Relaxed structures: Cu10Sn3 with Au on 6 of 20 Cu sites and Al on 2 of 6 Sn sites

The cell and atoms relaxed within their starting symmetry. The learned potential PET-MAD chose the sites of any additives.

The crystal (Al2Au6Cu14Sn4), relaxed in r2SCAN:
26
Lattice="7.4555 -0.0333 -0.0054 -3.7562 6.4729 -0.0017 -0.0057 -0.0054 8.0785" pbc="T T T"
Au 7.359 -0.008 0.25
Au 0.06 4.234 0.445
Cu 4.825 0.211 0.537
Cu 1.493 2.112 0.52
Cu 4.868 4.171 0.462
Au 3.804 2.297 1.809
Al -1.022 2.099 1.861
Al 2.417 4.544 1.857
Sn -1.408 6.336 1.858
Cu 4.845 0.169 3.139
Cu 1.441 2.125 3.143
Cu 4.853 4.172 3.249
Au 0.035 4.238 3.275
Au 7.364 -0.006 3.445
Au 3.683 2.095 4.61
Cu -1.107 2.231 4.582
Cu 2.332 4.402 4.579
Cu -1.315 6.211 4.599
Sn 1.19 1.871 5.949
Cu -0.017 4.27 5.903
Sn 4.749 4.37 5.938
Sn 5.155 0.058 5.951
Cu 2.373 4.286 7.247
Cu -1.233 6.295 7.217
Cu 3.701 2.112 7.284
Cu -1.211 2.251 7.263
